Relaxed surfaces of TlIn7Ga16N24 (Pm)

Miller indices refer to the conventional cell with roughly a = 7.8 Å, b = 9.9 Å, c = 7.8 Å, beta = 94.0°. A slab's termination, or an adsorbate's site, needn't be the most stable one. Unless it was free, the lattice is the bulk crystal's, which may come from another functional.

A (010) slab (32 Ga, 14 In, 48 N and 2 Tl atoms), relaxed in r2SCAN with the first 48 atoms held:
96
Lattice="7.8341 0 0 0.5432 7.815 0 0 0 32.5704" pbc="T T F"
Ga 0.671 0.651 12.154
Ga 5.316 1.328 12.161
Ga 4.861 4.557 12.156
Ga 1.672 5.236 12.162
N 7.13 2.039 12.255
N 4.024 2.799 12.261
N 3.486 5.95 12.261
N 8.216 6.708 12.254
N 5.035 0.086 13.64
N 1.919 0.848 13.63
N 1.396 3.997 13.644
N 6.157 4.754 13.59
Ga 2.762 2.599 13.733
Ga 7.422 3.269 13.739
Ga 6.962 6.519 13.734
Ga 3.759 7.202 13.73
In 0.748 0.674 15.436
In 5.291 1.256 15.436
N 7.17 2.334 15.436
N 3.691 2.719 15.436
Tl 4.913 4.598 15.436
In 1.613 5.176 15.436
N 3.449 6.314 15.436
N 7.9 6.701 15.436
Ga 2.762 2.599 17.14
Ga 7.422 3.269 17.134
Ga 6.962 6.519 17.139
Ga 3.759 7.202 17.143
N 5.035 0.086 17.233
N 1.919 0.848 17.242
N 1.396 3.997 17.229
N 6.157 4.754 17.283
N 7.13 2.039 18.617
N 4.024 2.799 18.612
N 3.486 5.95 18.612
N 8.216 6.708 18.619
Ga 0.671 0.651 18.719
Ga 5.316 1.328 18.711
Ga 4.861 4.557 18.717
Ga 1.672 5.236 18.711
N 5.066 0.386 20.403
N 1.635 0.836 20.403
In 2.829 2.638 20.403
In 7.371 3.227 20.403
N 1.421 4.293 20.403
N 5.816 4.743 20.403
In 7.015 6.543 20.403
In 3.729 7.13 20.403
N 5.058 0.067 7.308
N 1.945 0.818 7.304
N 1.413 3.975 7.309
N 6.134 4.725 7.301
Ga 2.562 2.553 7.459
Ga 7.472 3.48 7.459
Ga 6.751 6.461 7.459
Ga 3.827 7.388 7.458
Ga 0.661 0.636 8.712
Ga 5.33 1.337 8.714
N 7.132 2.039 8.669
N 4.025 2.793 8.667
Ga 4.848 4.543 8.708
Ga 1.684 5.245 8.714
N 3.486 5.946 8.668
N 8.213 6.701 8.669
N 5.069 0.403 10.462
N 1.614 0.832 10.457
In 2.819 2.638 10.489
In 7.371 3.235 10.489
N 1.424 4.31 10.463
N 5.797 4.74 10.453
In 7.005 6.544 10.489
In 3.728 7.139 10.488
Ga 0.667 0.655 22.08
Ga 5.314 1.332 22.084
Ga 4.864 4.561 22.094
Ga 1.671 5.238 22.086
N 7.127 2.046 22.183
N 4.022 2.804 22.189
N 3.485 5.952 22.19
N 8.212 6.709 22.184
N 5.022 0.083 23.576
N 1.934 0.859 23.564
N 1.392 3.99 23.589
N 6.147 4.76 23.559
Ga 2.78 2.606 23.704
Ga 7.407 3.271 23.708
Ga 6.953 6.524 23.699
Ga 3.752 7.197 23.693
In 1.566 5.352 25.241
In 0.613 0.703 25.258
In 5.299 1.417 25.251
Tl 4.72 4.636 25.34
N 7.175 2.352 25.393
N 3.664 2.708 25.432
N 3.413 6.376 25.426
N 7.859 6.739 25.398

A (010) slab (32 Ga, 14 In, 48 N and 2 Tl atoms), relaxed in r2SCAN with the first 48 atoms held:
96
Lattice="7.8341 0 0 0.5432 7.815 0 0 0 32.5834" pbc="T T F"
In 0.748 0.674 12.167
In 5.291 1.256 12.167
N 7.17 2.334 12.167
N 3.691 2.719 12.167
Tl 4.913 4.598 12.167
In 1.613 5.176 12.167
N 3.449 6.314 12.167
N 7.9 6.701 12.167
Ga 2.762 2.599 13.871
Ga 7.422 3.269 13.865
Ga 6.962 6.519 13.87
Ga 3.759 7.202 13.873
N 5.035 0.086 13.964
N 1.919 0.848 13.973
N 1.396 3.997 13.96
N 6.157 4.754 14.014
N 7.13 2.039 15.348
N 4.024 2.799 15.343
N 3.486 5.95 15.343
N 8.216 6.708 15.349
Ga 0.671 0.651 15.449
Ga 5.316 1.328 15.442
Ga 4.861 4.557 15.448
Ga 1.672 5.236 15.441
N 5.066 0.386 17.134
N 1.635 0.836 17.134
In 2.829 2.638 17.134
In 7.371 3.227 17.134
N 1.421 4.293 17.134
N 5.816 4.743 17.134
In 7.015 6.543 17.134
In 3.729 7.13 17.134
Ga 0.671 0.651 18.819
Ga 5.316 1.328 18.826
Ga 4.861 4.557 18.82
Ga 1.672 5.236 18.827
N 7.13 2.039 18.92
N 4.024 2.799 18.925
N 3.486 5.95 18.926
N 8.216 6.708 18.919
N 5.035 0.086 20.304
N 1.919 0.848 20.295
N 1.396 3.997 20.308
N 6.157 4.754 20.254
Ga 2.762 2.599 20.397
Ga 7.422 3.269 20.403
Ga 6.962 6.519 20.399
Ga 3.759 7.202 20.395
N 5.785 4.753 7.145
N 5.055 0.41 7.167
N 1.604 0.845 7.156
N 1.407 4.317 7.172
In 2.661 2.659 7.314
In 7.354 3.391 7.316
In 6.85 6.565 7.314
In 3.714 7.295 7.311
Ga 0.674 0.657 8.845
Ga 4.862 4.564 8.841
Ga 5.307 1.322 8.857
Ga 1.663 5.231 8.86
N 7.12 2.034 8.976
N 4.027 2.806 8.979
N 3.477 5.945 8.979
N 8.219 6.715 8.974
N 6.149 4.756 10.32
N 5.032 0.091 10.377
N 1.912 0.85 10.364
N 1.393 4.002 10.382
Ga 2.759 2.602 10.472
Ga 7.418 3.272 10.478
Ga 6.958 6.521 10.473
Ga 3.756 7.204 10.469
In 0.741 0.676 22.086
In 5.293 1.264 22.083
N 7.175 2.353 22.111
N 3.672 2.713 22.111
Tl 4.901 4.598 22.079
In 1.611 5.187 22.081
N 3.453 6.334 22.113
N 7.881 6.699 22.111
N 5.04 0.085 23.911
N 1.924 0.845 23.923
Ga 2.752 2.587 23.87
Ga 7.436 3.283 23.866
N 1.401 3.996 23.903
Ga 6.95 6.506 23.873
Ga 3.775 7.214 23.876
N 6.159 4.752 23.972
Ga 0.469 0.602 25.132
Ga 5.379 1.532 25.116
Ga 4.663 4.512 25.128
Ga 1.738 5.437 25.114
N 7.154 2.021 25.276
N 4.042 2.776 25.267
N 3.512 5.932 25.27
N 8.237 6.681 25.278

A (10-1) slab (32 Ga, 14 In, 48 N and 2 Tl atoms), relaxed in r2SCAN with the first 48 atoms held:
96
Lattice="9.9341 0 0 0 10.6879 0 0 0 24.1077" pbc="T T F"
N 1.847 4.62 10.038
N 8.087 4.62 10.038
Ga 1.698 2.672 10.127
Ga 8.236 2.672 10.127
Ga 1.706 8.046 10.123
Ga 8.228 8.046 10.123
N 1.806 9.999 10.074
N 8.128 9.999 10.074
In 4.967 2.676 10.192
In 4.967 8.014 10.193
N 4.967 4.844 10.295
N 4.967 10.184 10.29
N 0 2.16 10.949
N 0 7.609 10.955
In 0 10.67 11.049
Ga 3.282 0.018 11.121
Ga 6.652 0.018 11.121
Tl 0 5.355 11.055
Ga 3.281 5.361 11.121
Ga 6.653 5.361 11.121
N 3.181 1.972 11.179
N 6.753 1.972 11.179
N 3.176 7.317 11.176
N 6.758 7.317 11.176
N 3.176 4.646 12.932
N 6.758 4.646 12.932
N 3.182 9.988 12.928
N 6.752 9.988 12.928
Ga 3.275 2.688 12.991
Ga 6.659 2.688 12.991
Ga 3.274 8.032 12.99
Ga 6.66 8.032 12.99
In 0 2.653 13.058
In 0 8.029 13.073
N 0 4.814 13.23
N 0 10.199 13.164
N 4.967 2.171 13.817
N 4.967 7.514 13.816
In 4.967 -0.001 13.92
In 4.967 5.343 13.916
Ga 1.703 0.018 13.974
Ga 8.232 0.018 13.974
N 1.797 1.973 14.044
N 8.137 1.973 14.044
Ga 1.704 5.36 13.991
Ga 8.23 5.36 13.991
N 1.793 7.315 14.036
N 8.141 7.315 14.036
N 3.179 4.63 7.223
N 6.755 4.63 7.223
N 3.175 9.973 7.239
N 6.759 9.973 7.239
N 0 4.846 7.445
In 0 2.793 7.472
In 0 8.135 7.473
N 0 10.187 7.456
Ga 3.29 2.852 7.552
Ga 6.644 2.852 7.552
Ga 3.291 8.194 7.553
Ga 6.643 8.194 7.553
N 4.967 2.122 8.052
In 4.967 5.323 8.072
N 4.967 7.462 8.051
In 4.967 10.671 8.072
Ga 1.69 5.32 8.168
Ga 8.244 5.32 8.168
Ga 1.687 10.665 8.183
Ga 8.247 10.665 8.183
N 1.788 1.936 8.267
N 8.146 1.936 8.267
N 1.788 7.282 8.273
N 8.146 7.282 8.273
N 1.809 4.621 15.839
N 8.125 4.621 15.839
N 1.815 9.938 15.813
N 8.119 9.938 15.813
Ga 1.71 2.671 15.916
Ga 8.224 2.671 15.916
Ga 1.677 7.984 15.932
Ga 8.257 7.984 15.932
In 4.967 2.655 16.041
In 4.967 8.005 16.036
N 4.967 4.794 16.06
N 4.967 10.141 16.057
Ga 3.291 0.176 16.552
Ga 6.643 0.176 16.552
In 0 5.423 16.648
Ga 3.299 5.535 16.566
Ga 6.635 5.535 16.566
Tl 0 0.195 16.73
N 0 2.334 16.706
N 0 7.479 16.654
N 3.173 1.955 16.871
N 6.761 1.955 16.871
N 3.177 7.312 16.875
N 6.757 7.312 16.875

A (13-1) slab (64 Ga, 28 In, 96 N and 4 Tl atoms), relaxed in r2SCAN with the first 96 atoms held:
192
Lattice="10.6879 0 0 5.3446 19.8496 0 0 0 24.1505" pbc="T T F"
In 5.361 0.884 10.124
Tl 10.677 0.879 10.127
N 3.184 0.97 10.074
N 8.423 0.965 10.077
N 3.371 7.322 10.07
N 8.716 7.322 10.076
Ga 5.327 7.423 10.133
Ga 10.67 7.424 10.135
In 5.345 10.803 10.127
In 10.689 10.806 10.125
N 3.173 10.892 10.076
N 8.518 10.893 10.075
N 8.716 17.241 10.067
N 14.061 17.25 10.067
Ga 5.328 17.334 10.121
Ga 10.67 17.349 10.114
Ga 5.327 4.149 10.204
Ga 10.67 4.163 10.195
Ga 5.326 14.069 10.185
Ga 10.671 14.07 10.186
N 8.715 4.15 10.311
N 3.373 4.154 10.304
N 8.715 14.074 10.305
N 14.06 14.069 10.302
N 6.042 5.802 10.949
N 6.033 15.714 10.939
N 11.412 15.725 10.886
N 11.387 5.809 10.953
Ga 7.986 15.722 11.05
Ga 2.672 2.532 11.132
Ga 7.985 2.54 11.138
Ga 2.656 5.801 11.063
Ga 8 5.801 11.064
In 2.674 9.07 11.129
In 8.012 9.071 11.128
Ga 8 12.455 11.127
Ga 13.344 12.454 11.127
Ga 13.36 15.723 11.059
In 8.035 18.994 11.129
In 13.348 18.981 11.137
N 6.032 2.632 11.199
N 0.724 2.683 11.217
N 5.843 8.981 11.18
N 11.192 8.986 11.177
N 6.044 12.554 11.176
N 11.387 12.554 11.184
N 5.874 18.845 11.216
N 11.177 18.902 11.182
N 3.372 2.363 12.943
N 8.715 2.363 12.937
N 3.174 5.934 12.942
N 8.517 5.933 12.942
N 3.371 12.282 12.934
N 8.717 12.29 12.934
N 8.423 15.856 12.944
N 13.872 15.86 12.941
Ga 5.326 2.464 13.001
Ga 10.671 2.463 13
In 5.345 5.847 12.992
In 10.689 5.844 12.994
Ga 5.326 12.389 12.981
Ga 10.672 12.374 12.988
In 5.362 15.774 12.99
Tl 10.677 15.769 12.993
Ga 5.327 9.111 13.053
Ga 10.67 9.11 13.052
Ga 5.328 19.039 13.071
Ga 10.67 19.053 13.062
N 3.371 9.115 13.172
N 8.716 9.11 13.169
N 8.716 19.04 13.178
N 14.061 19.044 13.171
N 0.698 0.843 13.816
N 6.043 0.849 13.819
N 6.068 10.765 13.753
N 11.377 10.755 13.806
Ga 2.655 0.841 13.931
Ga 7.999 0.842 13.93
Ga 8.016 10.763 13.926
Ga 13.33 10.763 13.916
N 5.848 4.027 14.044
N 11.187 4.022 14.047
In 2.668 4.111 13.995
In 8.017 4.11 13.996
Ga 2.656 7.496 13.994
Ga 8 7.494 13.994
N 11.387 7.595 14.043
N 5.833 13.943 14.049
In 8.003 14.022 14.004
In 13.379 14.035 13.996
Ga 7.986 17.43 14.004
Ga 13.36 17.422 13.999
N 6.042 7.595 14.05
N 11.218 13.886 14.082
N 6.033 17.522 14.066
N 11.412 17.573 14.084
N 3.399 2.371 7.233
N 8.724 2.372 7.249
N 2.981 5.926 7.179
N 8.55 5.932 7.21
N 3.386 12.294 7.243
N 8.73 12.291 7.242
N 8.497 15.85 7.202
N 13.843 15.853 7.203
Tl 5.131 5.866 7.28
In 10.605 5.856 7.37
In 5.206 15.783 7.377
In 10.548 15.779 7.38
Ga 5.181 2.42 7.542
Ga 10.511 2.42 7.528
N 3.412 9.11 7.497
N 8.745 9.112 7.493
Ga 10.515 12.346 7.535
Ga 5.17 12.353 7.54
N 8.753 19.027 7.489
N 14.095 19.036 7.494
Ga 5.218 9.146 7.624
Ga 10.548 9.146 7.619
Ga 5.214 19.063 7.601
Ga 10.556 19.056 7.606
N 0.775 0.837 7.934
N 6.086 0.829 8.026
N 6.092 10.774 8.04
N 11.437 10.766 8.038
Ga 2.718 0.827 8.089
Ga 8.036 0.829 8.088
Ga 8.047 10.756 8.106
Ga 13.394 10.756 8.106
In 2.678 4.081 8.197
In 8.041 4.128 8.173
Ga 2.679 7.521 8.206
Ga 8.058 7.489 8.183
In 8.034 14.034 8.173
In 13.375 14.038 8.174
Ga 8.042 17.418 8.183
Ga 13.39 17.423 8.183
N 5.898 4.001 8.298
N 11.221 4.015 8.284
N 6.1 7.61 8.299
N 11.417 7.604 8.296
N 11.225 13.949 8.261
N 5.883 13.957 8.263
N 6.08 17.512 8.278
N 11.428 17.509 8.268
N 3.411 7.34 15.849
N 8.753 7.315 15.831
N 8.755 17.262 15.845
In 5.361 0.876 15.948
In 10.706 0.881 15.947
N 3.21 0.962 15.853
N 8.555 0.958 15.852
Ga 5.381 7.41 15.937
Ga 10.708 7.409 15.921
In 10.711 10.815 15.935
N 3.128 10.877 15.855
N 8.558 10.894 15.85
N 14.1 17.257 15.852
Ga 5.371 17.352 15.947
Ga 10.716 17.353 15.95
Ga 5.377 4.153 16.011
Ga 10.722 4.161 16.016
Tl 5.367 10.789 16.011
Ga 5.374 14.096 16.018
Ga 10.719 14.087 16.031
N 8.766 4.146 16.084
N 3.421 4.151 16.081
N 8.766 14.086 16.079
N 14.107 14.071 16.095
Ga 2.545 5.778 16.501
Ga 7.88 5.769 16.501
Ga 7.882 15.708 16.502
Ga 13.228 15.702 16.504
Ga 2.5 2.568 16.579
Ga 7.844 2.564 16.579
N 6.076 5.793 16.625
N 11.427 5.806 16.619
Ga 7.86 12.499 16.588
Ga 13.163 12.5 16.591
N 6.079 15.739 16.629
N 11.423 15.734 16.623
In 2.485 9.043 16.744
In 7.923 9.054 16.748
In 7.878 18.988 16.748
In 13.217 18.984 16.745
N 0.716 2.624 16.878
N 6.059 2.619 16.876
N 11.119 8.983 16.914
N 11.38 12.55 16.911
N 5.827 18.919 16.928
N 11.166 18.917 16.94
N 5.875 8.912 17.005
N 6.084 12.608 16.95

A (11-1) slab (48 Ga, 21 In, 72 N and 3 Tl atoms), relaxed in r2SCAN with the first 48 atoms held:
144
Lattice="10.6879 0 0 5.3442 11.4673 0 0 0 27.9031" pbc="T T F"
N 3.174 3.424 12.165
N 8.517 3.423 12.165
In 10.706 9.109 12.249
N 8.528 9.158 12.162
N 13.767 9.156 12.167
In 5.345 3.373 12.252
In 10.689 3.372 12.254
Ga 2.656 5.303 12.295
Ga 8 5.301 12.295
N 6.042 5.417 12.294
N 11.387 5.413 12.287
Tl 5.333 9.106 12.254
Ga 8.016 11.04 12.298
Ga 13.33 11.05 12.299
N 6.068 11.213 12.296
N 11.377 11.16 12.306
N 8.715 0.329 13.946
N 3.373 6.063 13.941
N 8.715 6.056 13.946
Ga 5.327 6.163 13.946
Ga 10.67 6.172 13.933
N 3.372 0.332 13.951
Ga 5.326 0.449 13.951
Ga 10.671 0.448 13.95
In 2.668 2.372 13.988
In 8.017 2.372 13.989
In 8.034 8.105 13.989
In 13.347 8.097 14.002
N 5.848 2.323 14.072
N 11.187 2.321 14.077
N 5.874 8.019 14.139
N 11.177 8.052 14.081
N 11.412 5.152 15.413
N 6.032 5.17 15.464
N 6.042 10.919 15.467
N 11.387 10.927 15.467
Ga 5.326 3.368 15.634
Ga 10.671 3.369 15.635
Ga 2.672 5.237 15.565
Ga 7.985 5.232 15.556
Ga 5.327 9.115 15.649
Ga 10.67 9.122 15.634
Ga 8 10.976 15.567
Ga 13.344 10.975 15.566
N 3.372 3.426 15.735
N 8.715 3.432 15.735
N 8.715 9.169 15.741
N 14.061 9.169 15.732
N 3.022 0.493 7.146
N 8.531 0.513 7.182
N 3.167 6.241 7.177
N 8.501 6.247 7.181
Tl 5.176 0.663 7.254
N 6.111 2.615 7.326
N 6.066 8.277 7.338
In 10.596 0.622 7.373
N 11.384 2.559 7.352
In 5.231 6.365 7.368
In 10.564 6.367 7.375
N 11.416 8.268 7.355
Ga 2.483 2.228 7.605
Ga 7.889 2.204 7.596
Ga 7.858 7.945 7.595
Ga 13.208 7.936 7.596
Ga 5.338 9.044 8.943
N 3.393 3.182 8.985
N 8.727 3.196 9.003
Ga 5.35 3.306 8.959
Ga 10.677 3.318 8.964
In 2.665 5.205 8.982
In 8 5.209 8.986
N 8.733 8.925 8.988
N 14.073 8.925 8.993
Ga 10.688 9.045 8.952
In 8.006 10.935 9.003
In 13.339 10.943 8.978
N 5.839 5.177 9.089
N 11.191 5.184 9.09
N 5.844 10.912 9.103
N 11.189 10.905 9.119
N 6.042 2.316 10.514
N 11.386 2.323 10.513
N 6.065 8.016 10.46
N 11.374 8.04 10.51
Ga 2.653 2.355 10.633
Ga 7.998 2.354 10.634
Ga 8.014 8.086 10.629
Ga 13.327 8.081 10.62
Ga 5.327 0.505 10.672
Ga 10.664 0.514 10.67
Ga 5.322 6.229 10.671
Ga 10.667 6.233 10.671
N 8.708 0.546 10.768
N 3.37 0.552 10.765
N 3.366 6.279 10.765
N 8.712 6.275 10.768
N 3.163 0.547 17.139
N 8.511 0.548 17.136
N 3.175 6.283 17.135
N 8.414 6.279 17.143
In 5.337 0.518 17.2
In 10.684 0.519 17.199
Ga 2.647 2.43 17.239
Ga 7.993 2.43 17.238
In 5.356 6.253 17.195
Tl 10.669 6.256 17.198
Ga 7.977 8.178 17.241
Ga 13.353 8.167 17.241
N 6.037 2.564 17.258
N 11.378 2.567 17.261
N 6.026 8.31 17.271
N 11.406 8.368 17.264
N 3.382 3.193 18.907
N 8.726 3.196 18.908
N 8.727 8.935 18.906
N 14.071 8.934 18.913
Ga 5.333 3.324 18.952
Ga 10.679 3.312 18.966
In 2.675 5.201 19.002
N 5.839 5.187 19.043
In 7.992 5.191 19.02
Ga 5.333 9.062 18.963
Ga 10.678 9.071 18.963
N 5.851 10.922 19.039
In 8.005 10.937 19.005
N 11.192 10.933 19.045
In 13.345 10.934 18.998
N 11.219 5.153 19.113
Ga 2.551 2.143 20.282
Ga 7.896 2.141 20.28
Ga 5.19 6.434 20.349
Ga 7.897 7.881 20.277
Ga 13.237 7.879 20.281
Ga 5.189 0.703 20.35
Ga 10.531 0.684 20.35
N 6.077 2.324 20.407
N 11.419 2.303 20.412
Ga 10.535 6.427 20.361
N 6.079 8.054 20.408
N 11.417 8.053 20.402
N 8.733 0.545 20.68
N 3.393 0.55 20.686
N 3.394 6.289 20.685
N 8.735 6.288 20.682

A (12-1) slab (48 Ga, 21 In, 72 N and 3 Tl atoms), relaxed in r2SCAN with the first 56 atoms held:
144
Lattice="10.6879 0 0 0.0005 15.1638 0 0 0 25.7887" pbc="T T F"
Ga 2.672 4.749 11.029
Ga 7.985 4.758 11.032
N 3.371 14.665 10.954
N 8.717 14.673 10.953
Ga 5.326 14.779 10.98
Ga 10.672 14.765 10.99
N 0.724 4.914 11.083
N 6.032 4.86 11.076
N 5.833 1.342 11.736
In 2.69 1.423 11.666
In 8.003 1.411 11.676
Ga 5.327 11.573 11.671
Ga 10.67 11.572 11.67
N 0.53 1.292 11.779
N 3.371 11.6 11.787
N 8.716 11.594 11.785
N 6.068 13.33 12.045
N 0.689 13.33 12.1
In 0.001 8.354 12.231
N 3.174 8.432 12.163
In 5.345 8.356 12.228
N 8.517 8.431 12.163
Ga 2.642 13.358 12.207
Ga 8.016 13.361 12.216
N 3.372 4.926 12.839
N 8.715 4.925 12.833
Ga 5.326 5.037 12.877
Ga 10.671 5.036 12.876
Ga 2.656 10.165 12.901
Ga 8 10.164 12.901
N 0.7 10.272 12.93
N 6.042 10.273 12.937
In 2.668 6.842 13.542
In 8.017 6.841 13.542
Ga 5.326 1.846 13.553
Ga 10.671 1.834 13.565
N 0.499 6.764 13.609
N 5.848 6.768 13.605
N 3.371 1.855 13.669
N 8.717 1.858 13.662
N 0.698 3.598 13.983
N 6.043 3.605 13.986
N 3.079 13.848 14.041
N 8.528 13.852 14.037
Ga 2.655 3.619 14.097
Ga 7.999 3.619 14.095
In 0.018 13.777 14.103
Tl 5.333 13.772 14.107
N 3.373 10.345 14.705
N 8.715 10.337 14.707
Ga 5.327 10.437 14.743
Ga 10.67 10.451 14.733
Ga 2.641 0.43 14.785
Ga 8.016 0.421 14.781
N 0.688 0.532 14.828
N 6.067 0.586 14.836
N 3.407 3.881 7.218
N 8.744 3.874 7.227
Ga 10.538 4.038 7.539
Ga 5.195 4.051 7.549
In 2.58 5.615 7.991
In 7.932 5.615 7.995
N 0.515 5.721 7.97
N 5.868 5.728 7.974
N 3.403 0.782 8.085
N 8.744 0.787 8.086
Ga 5.208 0.851 8.205
Ga 10.553 0.853 8.2
N 0.757 2.505 8.232
N 6.068 2.523 8.318
Ga 2.7 2.508 8.358
Ga 8.02 2.504 8.356
N 3.147 12.765 8.404
N 8.493 12.766 8.406
In 5.2 12.731 8.596
In 10.545 12.734 8.593
N 3.376 9.253 9.108
N 8.72 9.255 9.11
Ga 2.692 14.493 9.067
Ga 8.038 14.496 9.067
N 0.729 14.603 9.146
N 6.076 14.601 9.136
Ga 5.169 9.363 9.401
Ga 10.513 9.373 9.404
In 2.685 11.157 9.691
In 8.025 11.159 9.692
Ga 5.33 6.178 9.763
Ga 10.674 6.189 9.756
N 0.53 11.099 9.801
N 5.87 11.09 9.8
N 3.381 6.199 9.91
N 8.724 6.196 9.917
N 0.724 7.934 10.222
N 6.069 7.925 10.225
N 3.167 3.022 10.285
N 8.41 3.017 10.287
Ga 2.676 7.968 10.31
Ga 8.02 7.969 10.311
In 5.341 2.959 10.401
Tl 10.655 2.959 10.415
In 2.641 12.226 15.37
In 8.019 12.239 15.362
Ga 0.007 7.237 15.463
Ga 5.344 7.222 15.458
N 3.396 7.271 15.547
N 8.741 7.273 15.549
N 5.861 12.123 15.534
N 0.474 12.173 15.488
N 0.718 9.002 15.823
N 6.045 8.989 15.85
N 3.2 4.102 15.965
N 8.544 4.1 15.963
Ga 2.657 9.021 16.012
Ga 7.99 9.016 15.996
In 0.011 4.041 16.078
In 5.355 4.038 16.08
Ga 2.496 5.83 16.363
Ga 7.842 5.829 16.364
N 3.402 0.604 16.625
N 8.748 0.599 16.631
Ga 0.019 0.71 16.711
Ga 5.365 0.714 16.713
N 0.703 5.942 16.658
N 6.049 5.94 16.66
In 2.526 2.472 17.181
In 7.868 2.468 17.178
N 0.475 2.438 17.373
N 5.817 2.441 17.385
Ga 0.021 12.692 17.396
N 3.401 12.68 17.43
Ga 5.352 12.691 17.41
N 8.751 12.668 17.449
Ga 2.535 14.348 17.55
Ga 7.88 14.342 17.553
N 0.729 14.415 17.687
N 6.074 14.411 17.678
N 8.402 9.443 17.833
N 3.211 9.478 17.795
In 5.28 9.575 17.78
Tl 10.551 9.57 17.873
Ga 2.541 11.151 18.219
Ga 7.828 11.178 18.227
N 6.043 11.336 18.581
N 0.764 11.384 18.602

A (010) slab (64 Ga, 28 In, 96 N and 4 Tl atoms), relaxed in r2SCAN:
192
Lattice="7.8341 0 0 1.0865 15.63 0 0 0 34.2681" pbc="T T F"
Tl 6.042 13.368 6.805
In 1.847 9.355 7.026
N 3.839 10.233 7.044
N 8.099 14.113 7.04
N 4.062 14.106 7.111
N 7.75 10.114 7.172
In 2.169 13.268 7.234
In 5.776 9.474 7.263
Ga 4.341 15.017 8.845
N 5.597 7.926 8.915
Ga 7.946 11.121 8.894
N 1.952 11.792 8.94
Ga 7.515 14.305 8.938
N 1.955 0.767 9.006
N 1.413 3.955 9
N 6.133 4.728 8.989
N 2.453 8.656 9.037
Ga 3.368 10.487 8.96
N 6.657 12.493 9.024
Ga 2.547 2.491 9.147
N 6.131 15.572 9.074
Ga 7.47 3.447 9.161
Ga 6.77 6.439 9.169
Ga 3.796 7.38 9.199
N 7.114 2.005 10.35
N 4.018 2.773 10.348
Ga 0.682 0.602 10.394
Ga 5.295 1.261 10.368
Ga 4.851 4.499 10.405
Ga 1.68 5.209 10.413
N 3.499 5.944 10.365
N 8.207 6.695 10.368
N 7.687 9.851 10.396
N 4.594 10.583 10.406
Ga 5.409 12.39 10.436
N 4.006 13.719 10.369
N 8.783 14.479 10.388
Ga 1.181 8.459 10.48
Ga 5.906 9.162 10.521
Ga 2.225 13.021 10.474
N 5.796 4.7 12.143
In 7.528 14.373 12.137
In 4.262 14.942 12.109
N 5.049 0.404 12.165
N 1.602 0.831 12.156
In 2.83 2.605 12.18
In 7.372 3.167 12.179
N 1.419 4.295 12.157
In 7.022 6.474 12.219
In 3.726 7.095 12.231
N 5.62 8.151 12.156
N 2.176 8.605 12.16
In 3.355 10.429 12.181
In 7.896 11.062 12.176
N 1.96 12.069 12.164
N 6.346 12.555 12.162
Ga 0.667 0.622 13.841
Ga 5.39 12.369 13.837
Ga 2.208 13.041 13.844
Ga 5.304 1.301 13.856
Ga 4.864 4.52 13.852
Ga 1.67 5.199 13.867
Ga 1.209 8.449 13.853
Ga 5.861 9.122 13.861
N 7.669 9.832 13.945
N 4.017 13.758 13.937
N 8.743 14.501 13.936
N 7.121 2.015 13.968
N 4.014 2.779 13.969
N 3.485 5.912 13.982
N 8.222 6.684 13.97
N 4.568 10.589 13.952
N 5.027 0.066 15.343
N 1.909 0.827 15.329
N 6.155 4.732 15.288
N 5.574 7.876 15.332
N 2.459 8.64 15.326
N 1.934 11.792 15.328
N 6.689 12.547 15.281
Ga 2.753 2.574 15.438
Ga 7.417 3.245 15.445
N 1.389 3.975 15.353
Ga 6.957 6.494 15.448
Ga 3.754 7.179 15.447
Ga 3.301 10.395 15.426
Ga 7.958 11.066 15.43
Ga 7.497 14.313 15.417
Ga 4.294 14.996 15.41
In 0.742 0.652 17.132
In 5.285 1.234 17.133
N 7.164 2.312 17.143
N 3.686 2.697 17.14
Tl 4.908 4.576 17.141
In 1.608 5.154 17.147
N 3.443 6.292 17.145
N 7.895 6.678 17.144
In 1.285 8.467 17.136
In 5.828 9.049 17.135
N 7.707 10.127 17.125
N 4.229 10.511 17.128
Tl 5.451 12.391 17.127
In 2.151 12.969 17.121
N 3.986 14.107 17.123
N 8.438 14.493 17.124
Ga 2.758 2.58 18.843
Ga 7.415 3.251 18.838
Ga 3.297 10.389 18.83
Ga 7.96 11.06 18.823
Ga 7.5 14.309 18.82
Ga 4.298 14.994 18.821
N 5.03 0.061 18.936
N 1.916 0.825 18.942
N 1.391 3.977 18.94
Ga 6.954 6.498 18.851
Ga 3.751 7.181 18.858
N 5.57 7.881 18.925
N 2.452 8.642 18.939
N 1.933 11.79 18.915
N 6.146 4.732 18.987
N 6.698 12.547 18.98
N 7.126 2.017 20.323
N 4.025 2.774 20.316
N 3.474 5.943 20.331
N 8.2 6.686 20.332
N 7.664 9.83 20.3
N 4.557 10.594 20.299
N 4.029 13.727 20.286
N 8.765 14.499 20.298
Ga 0.666 0.634 20.415
Ga 5.318 1.307 20.407
Ga 4.847 4.554 20.431
Ga 1.665 5.226 20.424
Ga 1.21 8.437 20.427
Ga 5.847 9.116 20.412
Ga 5.407 12.335 20.416
Ga 2.213 13.014 20.401
In 7.565 14.289 22.049
In 4.269 14.91 22.037
N 5.076 0.336 22.112
N 1.633 0.791 22.108
In 2.811 2.614 22.087
In 7.353 3.247 22.092
N 1.417 4.254 22.104
N 5.803 4.74 22.106
In 6.984 6.558 22.131
N 5.593 8.219 22.103
N 2.146 8.646 22.112
In 3.373 10.42 22.088
In 7.915 10.982 22.089
N 1.962 12.11 22.111
N 6.34 12.515 22.125
In 3.719 7.127 22.159
Ga 5.363 1.347 23.747
Ga 0.638 0.644 23.789
Ga 4.865 4.575 23.832
Ga 1.682 5.206 23.794
N 7.144 2.037 23.872
N 4.05 2.768 23.862
N 3.463 5.904 23.899
N 8.24 6.664 23.88
Ga 1.225 8.417 23.874
Ga 5.838 9.076 23.9
N 7.658 9.82 23.918
N 4.561 10.588 23.92
Ga 5.394 12.314 23.863
Ga 2.223 13.024 23.855
N 4.042 13.759 23.903
N 8.75 14.51 23.901
Ga 3.09 10.306 25.121
Ga 8.013 11.262 25.107
Ga 7.313 14.254 25.1
Ga 4.34 15.195 25.069
N 1.91 0.841 25.231
N 6.114 4.678 25.244
N 5.587 7.757 25.194
Ga 2.825 2.672 25.309
N 1.409 3.977 25.328
Ga 6.971 6.49 25.33
N 2.498 8.582 25.262
N 1.956 11.77 25.268
N 6.676 12.543 25.279
N 5.054 0.111 25.353
Ga 7.403 3.306 25.374
Ga 3.798 7.202 25.424
In 5.233 1.659 27.006
In 1.626 5.453 27.034
N 7.206 2.299 27.096
In 1.304 1.54 27.242
N 3.296 2.418 27.225
N 3.518 6.291 27.157
N 7.555 6.298 27.228
Tl 5.499 5.553 27.463
